Relaxed structures from a DFT study of an adlayer of SiH3 on Si-terminated IrSi(011) (axes b < a < c)

They can include metastable forms and reference structures, such as a clean host or a free molecule. Learned potentials proposed many of the starting structures, and made any amorphous part.

A slab (H30Ir48Si58), relaxed in rev-vdW-DF2 with the first 48 atoms held:
136
Lattice="13.176 0 0 -5.5698 11.9409 0 0 0 25" pbc="T T F"
Si 6.923 2.416 6
Si -0.296 2.818 6
Si 2.237 5.401 6
Si 8.194 5.803 6
Si -2.449 8.386 6
Si 3.507 8.788 6
Si 6.04 11.371 6
Si -1.179 11.774 6
Ir 0.398 0.6 6.788
Ir 4.62 2.107 6.788
Ir 8.888 3.585 6.788
Ir -0.066 5.092 6.788
Ir 4.201 6.571 6.788
Ir 8.423 8.078 6.788
Ir -0.485 9.556 6.788
Ir 3.737 11.063 6.788
Ir 6.696 0.194 7.05
Ir 10.963 1.672 7.05
Ir 2.009 3.179 7.05
Ir 6.277 4.657 7.05
Ir -2.677 6.164 7.05
Ir 1.59 7.643 7.05
Ir 5.812 9.15 7.05
Ir -3.096 10.628 7.05
Si 2.703 0.961 7.837
Si 8.66 1.364 7.837
Si 11.193 3.947 7.837
Si 3.973 4.349 7.837
Si 6.506 6.932 7.837
Si -0.713 7.334 7.837
Si 1.82 9.917 7.837
Si 7.777 10.319 7.837
Si 12.434 0.724 8.916
Si 5.215 1.126 8.916
Si 7.747 3.709 8.916
Si 0.528 4.111 8.916
Si 3.061 6.694 8.916
Si 9.018 7.096 8.916
Si -1.625 9.68 8.916
Si 4.331 10.082 8.916
Ir 10.131 0.415 9.704
Ir 1.222 1.894 9.704
Ir 5.444 3.401 9.704
Ir 9.712 4.879 9.704
Ir 0.758 6.386 9.704
Ir 5.025 7.864 9.704
Ir -3.929 9.371 9.704
Ir 0.339 10.849 9.704
Ir 11.777 2.974 9.934
Ir 7.097 5.949 9.932
Ir 2.41 8.945 9.945
Ir -2.255 11.934 9.932
Ir 7.512 1.485 9.989
Ir 2.83 4.471 9.964
Ir -1.845 7.445 9.979
Ir 6.629 10.425 9.997
Si -4.547 11.611 10.648
Si 9.493 2.659 10.692
Si 4.809 5.644 10.667
Si 0.129 8.63 10.745
Si 3.547 2.258 10.765
Si -1.134 5.235 10.825
Si 7.346 8.212 10.801
Si 2.6 11.226 10.751
Si 0.077 2.207 11.786
Si 8.598 5.189 11.809
Si 3.917 8.209 11.825
Si -3.242 8.467 11.834
Si 6.086 2.504 11.854
Si 1.363 5.537 11.87
Si -0.667 11.093 11.873
Si 5.195 11.441 11.863
Ir 11.041 1.789 12.642
Ir -2.971 10.774 12.58
Ir 2.042 3.333 12.693
Ir 6.359 4.803 12.653
Ir 3.705 5.832 12.737
Ir 1.675 7.776 12.694
Ir 7.517 11.786 12.702
Ir 8.402 2.845 12.762
Ir -2.598 6.314 12.762
Ir -0.956 8.825 12.808
Ir 3.227 10.359 12.822
Ir 6.711 0.363 12.873
Ir 5.895 9.329 12.878
Ir 4.116 1.462 13.043
Ir 7.972 7.393 13.047
Ir -0.512 4.416 13.095
Si 1.786 1.045 13.26
Si 10.313 4.032 13.309
Si 5.595 7.054 13.307
Si 9.022 0.649 13.55
Si 8.238 9.685 13.535
Si 4.348 3.727 13.558
Si -0.302 6.729 13.819
Si 0.994 9.936 13.765
H 3.826 1.234 14.702
H 7.816 7.086 14.749
Si 0.959 3.358 14.788
H -0.613 4.072 14.81
Si 9.432 6.476 14.828
Si 5.496 0.574 14.857
Si 11.081 1.354 14.933
Si 6.422 4.403 14.947
Si 2.47 7.29 14.872
Si -2.834 10.392 14.88
H 9.556 0.631 15.146
H -4.389 9.684 15.09
H 4.827 3.78 15.164
H 0.482 2.014 15.316
H 2.606 5.865 15.334
H 3.723 7.994 15.256
Si 5.722 9.446 15.284
H -0.768 11.292 15.442
H 8.992 5.185 15.488
H 11.839 0.284 15.641
H -2.149 9.284 15.603
H 7.126 3.3 15.66
H 4.522 10.168 15.796
H -3.206 11.48 15.842
H 10.78 2.463 15.897
H 6.159 5.517 15.914
H -3.32 7.378 15.935
H 1.484 7.841 15.895
H 6.887 10.136 15.944
H 5.795 1.48 16.002
H 1.614 4.008 15.957
H 5.765 8.094 15.951
Si 1.4 10.138 16.142
Si -0.551 6.511 16.188
H -1.705 5.55 16.307
H 1.531 11.638 16.288
H 2.703 9.652 16.675
H 0.565 5.861 16.933
H -0.939 7.765 16.901
H 0.295 9.736 17.063

A slab (H30Ir48Si58), relaxed in rev-vdW-DF2 with the first 48 atoms held:
136
Lattice="13.176 0 0 -5.5698 11.9409 0 0 0 25" pbc="T T F"
Si 6.923 2.416 6
Si -0.296 2.818 6
Si 2.237 5.401 6
Si 8.194 5.803 6
Si -2.449 8.386 6
Si 3.507 8.788 6
Si 6.04 11.371 6
Si -1.179 11.774 6
Ir 0.398 0.6 6.788
Ir 4.62 2.107 6.788
Ir 8.888 3.585 6.788
Ir -0.066 5.092 6.788
Ir 4.201 6.571 6.788
Ir 8.423 8.078 6.788
Ir -0.485 9.556 6.788
Ir 3.737 11.063 6.788
Ir 6.696 0.194 7.05
Ir 10.963 1.672 7.05
Ir 2.009 3.179 7.05
Ir 6.277 4.657 7.05
Ir -2.677 6.164 7.05
Ir 1.59 7.643 7.05
Ir 5.812 9.15 7.05
Ir -3.096 10.628 7.05
Si 2.703 0.961 7.837
Si 8.66 1.364 7.837
Si 11.193 3.947 7.837
Si 3.973 4.349 7.837
Si 6.506 6.932 7.837
Si -0.713 7.334 7.837
Si 1.82 9.917 7.837
Si 7.777 10.319 7.837
Si 12.434 0.724 8.916
Si 5.215 1.126 8.916
Si 7.747 3.709 8.916
Si 0.528 4.111 8.916
Si 3.061 6.694 8.916
Si 9.018 7.096 8.916
Si -1.625 9.68 8.916
Si 4.331 10.082 8.916
Ir 10.131 0.415 9.704
Ir 1.222 1.894 9.704
Ir 5.444 3.401 9.704
Ir 9.712 4.879 9.704
Ir 0.758 6.386 9.704
Ir 5.025 7.864 9.704
Ir -3.929 9.371 9.704
Ir 0.339 10.849 9.704
Ir 7.084 5.946 9.934
Ir 2.411 8.943 9.938
Ir -2.258 11.928 9.94
Ir 7.521 1.483 9.987
Ir -1.386 2.985 9.97
Ir 2.835 4.464 9.962
Ir -1.849 7.468 9.963
Ir 6.634 10.429 9.991
Si 9.501 2.654 10.705
Si -1.164 5.284 10.713
Si 0.131 8.64 10.747
Si -4.542 11.608 10.68
Si 3.549 2.253 10.78
Si 4.771 5.663 10.764
Si 7.357 8.213 10.809
Si 2.607 11.22 10.759
Si 0.133 2.156 11.821
Si 6.121 2.511 11.841
Si 8.612 5.206 11.8
Si 3.95 8.227 11.816
Si -3.221 8.524 11.846
Si 1.437 5.552 11.861
Si -0.656 11.099 11.875
Si 5.224 11.485 11.866
Ir 11.062 1.815 12.701
Ir 2.07 3.353 12.709
Ir 6.391 4.828 12.662
Ir -2.584 6.341 12.728
Ir 1.705 7.802 12.682
Ir -2.941 10.816 12.651
Ir 7.536 11.81 12.728
Ir 8.42 2.871 12.777
Ir -0.52 4.381 12.764
Ir -0.929 8.829 12.823
Ir 3.258 10.364 12.835
Ir 6.745 0.359 12.864
Ir 5.921 9.364 12.877
Ir 4.141 1.467 13.048
Ir 3.771 5.875 13.062
Ir 8.015 7.43 13.075
Si 10.357 4.06 13.294
Si 5.696 7.102 13.33
Si 9.055 0.663 13.546
Si 1.81 1.049 13.455
Si 4.447 3.694 13.586
Si 8.271 9.719 13.571
Si -0.274 6.632 13.678
Si 1.014 9.941 13.772
H 3.886 1.244 14.72
H 3.34 5.627 14.709
Si 2.683 7.3 14.73
Si 5.521 0.555 14.833
Si 9.488 6.446 14.811
H 7.918 7.164 14.794
Si 1.373 3.091 14.913
Si 6.562 4.357 14.939
Si -2.764 10.34 14.923
H 1.52 1.373 15.047
Si 11.029 1.468 15
H -4.373 9.688 15.127
H 9.555 0.657 15.174
H 4.987 3.677 15.17
H 3.726 8.183 15.29
Si 5.696 9.538 15.278
H -0.025 2.955 15.44
H 8.985 5.15 15.419
H -0.75 11.269 15.411
H 7.27 3.233 15.619
H -2.133 9.154 15.572
H 11.866 0.489 15.755
H 4.462 10.218 15.788
H 10.629 2.575 15.927
H 6.286 5.432 15.947
H 1.908 6.872 15.932
H 6.823 10.286 15.939
H 5.907 1.377 16.018
Si -0.364 6.019 15.964
H -3.164 7.237 15.964
H 5.78 8.197 15.968
H -3.079 11.363 15.972
H 2.311 3.301 16.063
H -1.623 5.218 16.137
Si 1.218 9.967 16.176
H 0.734 5.063 16.335
H 1.576 11.369 16.578
H 2.317 9.12 16.729
H -0.036 9.582 16.892
H -0.363 7.104 16.997

A slab (H36Ir48Si60), relaxed in rev-vdW-DF2 with the first 48 atoms held:
144
Lattice="13.176 0 0 -5.5698 11.9409 0 0 0 25" pbc="T T F"
Si 6.923 2.416 6
Si -0.296 2.818 6
Si 2.237 5.401 6
Si 8.194 5.803 6
Si -2.449 8.386 6
Si 3.507 8.788 6
Si 6.04 11.371 6
Si -1.179 11.774 6
Ir 0.398 0.6 6.788
Ir 4.62 2.107 6.788
Ir 8.888 3.585 6.788
Ir -0.066 5.092 6.788
Ir 4.201 6.571 6.788
Ir 8.423 8.078 6.788
Ir -0.485 9.556 6.788
Ir 3.737 11.063 6.788
Ir 6.696 0.194 7.05
Ir 10.963 1.672 7.05
Ir 2.009 3.179 7.05
Ir 6.277 4.657 7.05
Ir -2.677 6.164 7.05
Ir 1.59 7.643 7.05
Ir 5.812 9.15 7.05
Ir -3.096 10.628 7.05
Si 2.703 0.961 7.837
Si 8.66 1.364 7.837
Si 11.193 3.947 7.837
Si 3.973 4.349 7.837
Si 6.506 6.932 7.837
Si -0.713 7.334 7.837
Si 1.82 9.917 7.837
Si 7.777 10.319 7.837
Si 12.434 0.724 8.916
Si 5.215 1.126 8.916
Si 7.747 3.709 8.916
Si 0.528 4.111 8.916
Si 3.061 6.694 8.916
Si 9.018 7.096 8.916
Si -1.625 9.68 8.916
Si 4.331 10.082 8.916
Ir 10.131 0.415 9.704
Ir 1.222 1.894 9.704
Ir 5.444 3.401 9.704
Ir 9.712 4.879 9.704
Ir 0.758 6.386 9.704
Ir 5.025 7.864 9.704
Ir -3.929 9.371 9.704
Ir 0.339 10.849 9.704
Ir 7.517 1.473 9.9
Ir 11.778 2.969 9.939
Ir 7.078 5.928 9.916
Ir -1.853 7.422 9.897
Ir 2.404 8.948 9.94
Ir 6.643 10.43 9.934
Ir -2.303 11.912 9.916
Ir 2.836 4.458 9.957
Si 4.809 5.643 10.696
Si 3.556 2.226 10.802
Si 9.453 2.661 10.759
Si -1.1 5.218 10.796
Si 7.345 8.19 10.788
Si 0.062 8.648 10.775
Si 2.69 11.201 10.771
Si -4.612 11.654 10.78
Si -3.086 8.521 11.748
Si 6.188 2.586 11.796
Si 8.563 5.269 11.774
Si 3.938 8.124 11.834
Si -0.769 11.211 11.761
Si 0.145 2.087 11.864
Si 1.381 5.458 11.856
Si 5.181 11.45 11.863
Ir 6.889 0.421 12.551
Ir -2.49 6.364 12.608
Ir 1.619 7.749 12.583
Ir 11.034 1.801 12.667
Ir 2.123 3.274 12.695
Ir 6.359 4.859 12.719
Ir 3.703 5.88 12.717
Ir 5.906 9.278 12.679
Ir -2.982 10.866 12.655
Ir 8.439 2.91 13.022
Ir -0.949 8.896 13.03
Ir 7.508 11.809 13.006
Ir 4.235 1.401 13.055
Ir -0.487 4.335 13.106
Ir 8.009 7.353 13.074
Ir 3.223 10.278 13.052
Si 10.351 4.139 13.188
Si 8.313 9.608 13.196
Si 4.43 3.709 13.5
Si 0.896 10.21 13.454
Si 9.158 0.667 13.808
Si 1.883 1.082 13.816
Si -0.204 6.675 13.818
Si 5.621 7.053 13.755
Si 5.913 0.535 14.65
H 8.227 2.755 14.736
Si 9.649 6.474 14.725
Si 2.457 8.393 14.675
H -1.331 8.671 14.716
H 3.48 9.789 14.698
H 6.992 11.788 14.72
H 4.289 0.924 14.765
Si 11.804 2.582 14.769
Si 6.985 3.921 14.781
H -0.282 3.966 14.789
Si 2.329 4.142 14.838
H 8.009 6.968 14.769
Si -2.392 9.993 14.761
Si 6.275 10.287 14.794
H 0.311 10.878 14.988
H 3.979 3.931 15.13
H 2.312 5.605 15.098
H 9.462 5.102 15.315
H 5.994 2.988 15.426
H 3.386 7.551 15.466
H -3.488 9.278 15.49
H -0.476 1.803 15.648
H 10.748 3.135 15.687
H 1.444 8.847 15.696
H 7.254 9.592 15.699
H 5.157 10.685 15.688
H -1.671 10.793 15.796
H 7.469 4.744 15.922
H -2.998 7.28 15.857
H 6.445 0.937 15.978
H 1.936 3.442 16.1
Si 9.212 0.649 16.216
Si 1.889 0.858 16.22
Si -0.256 6.595 16.216
Si 5.557 7.052 16.156
H -4.083 11.378 16.483
H -1.198 5.494 16.605
H 4.672 5.949 16.662
H 6.928 6.825 16.722
H 3.028 11.32 16.727
H 10.59 0.752 16.789
H 3.26 1.075 16.791
H 8.441 1.799 16.797
H 1.062 6.261 16.839
H 5.078 8.335 16.758
H -0.736 7.865 16.851
H 0.96 1.685 17.043

A slab (H36Ir48Si60), relaxed in rev-vdW-DF2 with the first 48 atoms held:
144
Lattice="13.176 0 0 -5.5698 11.9409 0 0 0 25" pbc="T T F"
Si 6.923 2.416 6
Si -0.296 2.818 6
Si 2.237 5.401 6
Si 8.194 5.803 6
Si -2.449 8.386 6
Si 3.507 8.788 6
Si 6.04 11.371 6
Si -1.179 11.774 6
Ir 0.398 0.6 6.788
Ir 4.62 2.107 6.788
Ir 8.888 3.585 6.788
Ir -0.066 5.092 6.788
Ir 4.201 6.571 6.788
Ir 8.423 8.078 6.788
Ir -0.485 9.556 6.788
Ir 3.737 11.063 6.788
Ir 6.696 0.194 7.05
Ir 10.963 1.672 7.05
Ir 2.009 3.179 7.05
Ir 6.277 4.657 7.05
Ir -2.677 6.164 7.05
Ir 1.59 7.643 7.05
Ir 5.812 9.15 7.05
Ir -3.096 10.628 7.05
Si 2.703 0.961 7.837
Si 8.66 1.364 7.837
Si 11.193 3.947 7.837
Si 3.973 4.349 7.837
Si 6.506 6.932 7.837
Si -0.713 7.334 7.837
Si 1.82 9.917 7.837
Si 7.777 10.319 7.837
Si 12.434 0.724 8.916
Si 5.215 1.126 8.916
Si 7.747 3.709 8.916
Si 0.528 4.111 8.916
Si 3.061 6.694 8.916
Si 9.018 7.096 8.916
Si -1.625 9.68 8.916
Si 4.331 10.082 8.916
Ir 10.131 0.415 9.704
Ir 1.222 1.894 9.704
Ir 5.444 3.401 9.704
Ir 9.712 4.879 9.704
Ir 0.758 6.386 9.704
Ir 5.025 7.864 9.704
Ir -3.929 9.371 9.704
Ir 0.339 10.849 9.704
Ir 7.514 1.447 9.898
Ir 11.775 2.97 9.941
Ir 2.842 4.464 9.941
Ir 7.066 5.929 9.897
Ir -1.858 7.418 9.898
Ir 2.402 8.94 9.941
Ir 6.645 10.434 9.941
Ir -2.307 11.9 9.898
Si 3.549 2.216 10.781
Si 9.439 2.661 10.781
Si -1.105 5.227 10.778
Si 4.763 5.686 10.778
Si 7.352 8.186 10.781
Si 0.066 8.631 10.781
Si 2.698 11.198 10.778
Si -4.61 11.657 10.778
Si 6.303 2.566 11.753
Si 8.593 5.304 11.753
Si -3.07 8.537 11.753
Si -0.78 11.274 11.753
Si 0.146 2.089 11.86
Si 1.39 5.493 11.86
Si 3.949 8.059 11.86
Si 5.193 11.463 11.86
Ir 6.882 0.411 12.629
Ir 6.395 4.918 12.63
Ir -2.491 6.382 12.629
Ir -2.978 10.889 12.63
Ir 11.026 1.814 12.67
Ir 2.112 3.296 12.669
Ir 1.653 7.785 12.67
Ir 5.915 9.266 12.669
Ir -0.512 4.336 13.01
Ir 3.704 5.846 13.011
Ir 3.291 10.306 13.011
Ir 7.507 11.817 13.011
Ir 4.221 1.403 13.057
Ir 8.418 2.926 13.058
Ir 8.024 7.373 13.058
Ir -0.955 8.896 13.058
Si 4.528 3.654 13.211
Si 10.329 4.155 13.21
Si 8.331 9.625 13.211
Si 0.956 10.126 13.211
Si 9.153 0.689 13.821
Si 1.883 1.124 13.82
Si -0.219 6.659 13.821
Si 5.686 7.094 13.82
Si 5.863 0.513 14.748
H -0.316 3.861 14.71
Si 6.918 4.037 14.748
H 3.196 5.825 14.71
Si 9.666 6.483 14.748
H 3.487 9.831 14.71
Si -2.455 10.008 14.748
H 6.997 11.796 14.71
H 4.252 1.015 14.768
Si 11.807 2.566 14.779
H 8.054 2.79 14.768
Si 2.463 4.324 14.778
H 8.056 6.988 14.768
Si 2.434 8.537 14.779
H -1.319 8.761 14.768
Si 6.266 10.294 14.778
H 5.759 3.279 15.343
H 9.468 5.114 15.344
H -3.613 9.25 15.344
H 0.097 11.084 15.344
H -0.527 1.738 15.678
H 10.764 3.16 15.686
H 3.441 3.629 15.686
H 1.357 4.74 15.676
H 3.277 7.709 15.678
H 1.392 9.13 15.686
H 7.244 9.6 15.686
H 5.16 10.71 15.677
H 6.403 1.319 15.875
H 7.42 4.867 15.876
H -2.97 7.289 15.875
H -1.953 10.839 15.875
Si 9.195 0.677 16.226
Si 1.854 1.159 16.225
Si -0.178 6.648 16.226
Si 5.657 7.129 16.225
H 1.003 0.031 16.73
H -0.842 5.401 16.731
H 4.807 6.001 16.73
H 2.962 11.371 16.731
H 10.573 0.726 16.806
H 3.231 1 16.794
H 8.469 1.859 16.794
H 1.315 2.429 16.804
H 1.199 6.696 16.806
H 7.034 6.97 16.795
H -0.904 7.83 16.794
H 5.119 8.399 16.804

A slab (H36Ir48Si60), relaxed in rev-vdW-DF2 with the first 48 atoms held:
144
Lattice="13.176 0 0 -5.5698 11.9409 0 0 0 25" pbc="T T F"
Si 6.923 2.416 6
Si -0.296 2.818 6
Si 2.237 5.401 6
Si 8.194 5.803 6
Si -2.449 8.386 6
Si 3.507 8.788 6
Si 6.04 11.371 6
Si -1.179 11.774 6
Ir 0.398 0.6 6.788
Ir 4.62 2.107 6.788
Ir 8.888 3.585 6.788
Ir -0.066 5.092 6.788
Ir 4.201 6.571 6.788
Ir 8.423 8.078 6.788
Ir -0.485 9.556 6.788
Ir 3.737 11.063 6.788
Ir 6.696 0.194 7.05
Ir 10.963 1.672 7.05
Ir 2.009 3.179 7.05
Ir 6.277 4.657 7.05
Ir -2.677 6.164 7.05
Ir 1.59 7.643 7.05
Ir 5.812 9.15 7.05
Ir -3.096 10.628 7.05
Si 2.703 0.961 7.837
Si 8.66 1.364 7.837
Si 11.193 3.947 7.837
Si 3.973 4.349 7.837
Si 6.506 6.932 7.837
Si -0.713 7.334 7.837
Si 1.82 9.917 7.837
Si 7.777 10.319 7.837
Si 12.434 0.724 8.916
Si 5.215 1.126 8.916
Si 7.747 3.709 8.916
Si 0.528 4.111 8.916
Si 3.061 6.694 8.916
Si 9.018 7.096 8.916
Si -1.625 9.68 8.916
Si 4.331 10.082 8.916
Ir 10.131 0.415 9.704
Ir 1.222 1.894 9.704
Ir 5.444 3.401 9.704
Ir 9.712 4.879 9.704
Ir 0.758 6.386 9.704
Ir 5.025 7.864 9.704
Ir -3.929 9.371 9.704
Ir 0.339 10.849 9.704
Ir 7.519 1.47 9.904
Ir 7.096 5.939 9.94
Ir -1.86 7.432 9.91
Ir 2.402 8.945 9.935
Ir 6.64 10.431 9.929
Ir -2.301 11.914 9.914
Ir 11.779 2.965 9.961
Ir 2.844 4.461 9.956
Si -1.162 5.25 10.699
Si 4.82 5.648 10.697
Si 3.565 2.221 10.786
Si 9.451 2.668 10.794
Si 7.342 8.203 10.768
Si 0.064 8.65 10.784
Si 2.684 11.201 10.776
Si -4.623 11.652 10.795
Si 6.212 2.579 11.787
Si 8.621 5.174 11.821
Si 1.436 5.493 11.828
Si 3.938 8.128 11.832
Si -3.104 8.48 11.768
Si -0.766 11.19 11.761
Si 0.14 2.06 11.863
Si 5.177 11.451 11.869
Ir 6.89 0.426 12.579
Ir 1.624 7.759 12.591
Ir -2.996 10.849 12.626
Ir 11.016 1.794 12.695
Ir 2.13 3.279 12.667
Ir -0.468 4.324 12.728
Ir 6.36 4.847 12.714
Ir 3.719 5.881 12.723
Ir -2.52 6.312 12.676
Ir 5.904 9.289 12.675
Ir 4.22 1.38 13.036
Ir 7.996 7.354 13.039
Ir -0.956 8.879 13.041
Ir 3.214 10.271 13.045
Ir 8.456 2.936 13.055
Ir 7.505 11.831 13.082
Si 8.294 9.614 13.175
Si 4.437 3.687 13.47
Si 10.437 4.092 13.485
Si 0.887 10.199 13.464
Si -0.212 6.574 13.724
Si 9.124 0.651 13.815
Si 1.887 1.101 13.8
Si 5.622 7.058 13.752
Si 5.862 0.533 14.655
H 4.214 0.894 14.727
H 7.941 7.058 14.736
Si 2.45 8.381 14.688
H -1.337 8.653 14.726
H 3.481 9.757 14.694
Si -2.401 9.989 14.741
Si 11.703 2.387 14.831
H 8.266 2.79 14.772
Si 6.957 3.898 14.779
Si 2.356 4.142 14.815
Si 9.573 6.51 14.761
Si 6.29 10.28 14.792
H 7.042 11.826 14.787
H 0.293 10.868 14.99
H -0.145 3 15.115
H 10.814 3.782 15.11
H 3.97 3.888 15.123
H 2.392 5.609 15.061
H 5.964 2.92 15.349
H 9.239 5.229 15.459
H 3.384 7.532 15.468
H -3.523 9.306 15.461
H 1.44 8.817 15.719
H 7.249 9.564 15.701
H 5.184 10.717 15.672
H -1.697 10.802 15.779
H -3.056 7.358 15.852
H 6.266 0.957 16.018
H 7.324 4.713 15.967
H 11.208 1.761 16.094
H 1.9 3.482 16.081
Si -0.288 6.395 16.117
Si 8.949 0.485 16.229
Si 1.768 0.893 16.18
Si 5.56 7.061 16.155
H -4.055 11.38 16.44
H -1.27 5.316 16.469
H 2.431 11.293 16.492
H 4.683 5.953 16.661
H 6.932 6.845 16.722
H 0.614 1.603 16.811
H 8.365 1.738 16.818
H 0.999 6.024 16.781
H -0.758 7.661 16.763
H 5.071 8.342 16.757
H 3.02 1.28 16.912
H 10.158 0.184 17.048

A slab (H36Ir48Si60), relaxed in rev-vdW-DF2 with the first 48 atoms held:
144
Lattice="13.176 0 0 -5.5698 11.9409 0 0 0 25" pbc="T T F"
Si 6.923 2.416 6
Si -0.296 2.818 6
Si 2.237 5.401 6
Si 8.194 5.803 6
Si -2.449 8.386 6
Si 3.507 8.788 6
Si 6.04 11.371 6
Si -1.179 11.774 6
Ir 0.398 0.6 6.788
Ir 4.62 2.107 6.788
Ir 8.888 3.585 6.788
Ir -0.066 5.092 6.788
Ir 4.201 6.571 6.788
Ir 8.423 8.078 6.788
Ir -0.485 9.556 6.788
Ir 3.737 11.063 6.788
Ir 6.696 0.194 7.05
Ir 10.963 1.672 7.05
Ir 2.009 3.179 7.05
Ir 6.277 4.657 7.05
Ir -2.677 6.164 7.05
Ir 1.59 7.643 7.05
Ir 5.812 9.15 7.05
Ir -3.096 10.628 7.05
Si 2.703 0.961 7.837
Si 8.66 1.364 7.837
Si 11.193 3.947 7.837
Si 3.973 4.349 7.837
Si 6.506 6.932 7.837
Si -0.713 7.334 7.837
Si 1.82 9.917 7.837
Si 7.777 10.319 7.837
Si 12.434 0.724 8.916
Si 5.215 1.126 8.916
Si 7.747 3.709 8.916
Si 0.528 4.111 8.916
Si 3.061 6.694 8.916
Si 9.018 7.096 8.916
Si -1.625 9.68 8.916
Si 4.331 10.082 8.916
Ir 10.131 0.415 9.704
Ir 1.222 1.894 9.704
Ir 5.444 3.401 9.704
Ir 9.712 4.879 9.704
Ir 0.758 6.386 9.704
Ir 5.025 7.864 9.704
Ir -3.929 9.371 9.704
Ir 0.339 10.849 9.704
Ir 7.522 1.476 9.941
Ir -1.384 2.965 9.922
Ir 7.065 5.923 9.902
Ir -1.869 7.398 9.92
Ir 2.396 8.936 9.943
Ir 6.644 10.441 9.931
Ir -2.302 11.91 9.915
Ir 2.843 4.473 9.958
Si 9.501 2.644 10.656
Si 7.338 8.189 10.75
Si 3.544 2.245 10.793
Si -1.108 5.226 10.778
Si 4.779 5.661 10.782
Si 0.062 8.62 10.789
Si 2.683 11.198 10.77
Si -4.607 11.663 10.769
Si 8.581 5.289 11.747
Si 6.11 2.568 11.811
Si -3.061 8.51 11.76
Si -0.8 11.239 11.762
Si 0.157 2.1 11.864
Si 1.396 5.484 11.86
Si 3.91 8.021 11.855
Si 5.165 11.461 11.857
Ir 6.832 0.387 12.642
Ir 11.026 1.802 12.642
Ir 5.869 9.265 12.624
Ir 8.395 2.846 12.724
Ir 2.095 3.286 12.669
Ir 6.415 4.878 12.671
Ir 1.63 7.764 12.683
Ir -3.002 10.863 12.653
Ir -2.566 6.364 12.763
Ir 4.195 1.407 13.01
Ir -0.532 4.354 12.955
Ir 3.708 5.774 13.011
Ir 7.948 7.394 13.035
Ir 3.273 10.303 12.978
Ir 7.49 11.825 12.995
Si 10.29 4.074 13.113
Ir -0.97 8.892 13.077
Si 8.278 9.635 13.122
Si 0.948 10.112 13.216
Si 4.643 3.633 13.673
Si 9.091 0.712 13.759
Si 1.865 1.136 13.812
Si -0.266 6.646 13.84
Si 5.618 7.103 13.803
H 4.172 0.958 14.706
H -0.379 3.754 14.709
Si 2.273 4.442 14.707
H 3.36 5.822 14.685
Si 9.412 6.46 14.736
H 3.481 9.721 14.691
Si 6.242 10.349 14.709
H 7.05 11.852 14.678
Si 5.811 0.6 14.757
Si 11.69 2.578 14.78
Si 7.218 4.407 14.795
H 7.898 7.26 14.767
Si 2.371 8.518 14.801
H -1.2 8.782 14.788
Si -2.473 9.933 14.763
H 8.77 5.013 15.099
H 4.948 3.574 15.157
H 1.213 5.252 15.347
H 7.6 3.079 15.355
H -3.522 9.032 15.36
H 10.599 3.325 15.527
H 0.089 11.253 15.513
H 1.336 9.212 15.648
H 7.19 9.636 15.635
H 5.151 10.853 15.576
H 6.247 1.601 15.768
H 12.333 1.703 15.796
H 3.079 7.62 15.75
H 2.89 3.724 15.87
H -2.01 10.771 15.904
H 6.642 5.142 15.964
H 9.796 6.783 16.141
Si 9.073 0.694 16.168
Si 1.794 1.115 16.207
Si -0.338 6.621 16.239
Si 5.533 7.32 16.207
H 4.979 8.651 16.614
H 2.842 11.361 16.602
H -4.485 11.808 16.646
H -0.837 5.285 16.705
H -1.297 7.664 16.742
H 10.428 0.744 16.794
H 3.171 1.111 16.799
H 8.318 1.835 16.769
H 1.07 2.273 16.814
H 4.659 6.269 16.818
H 6.892 7.25 16.836
H 0.958 6.896 16.932
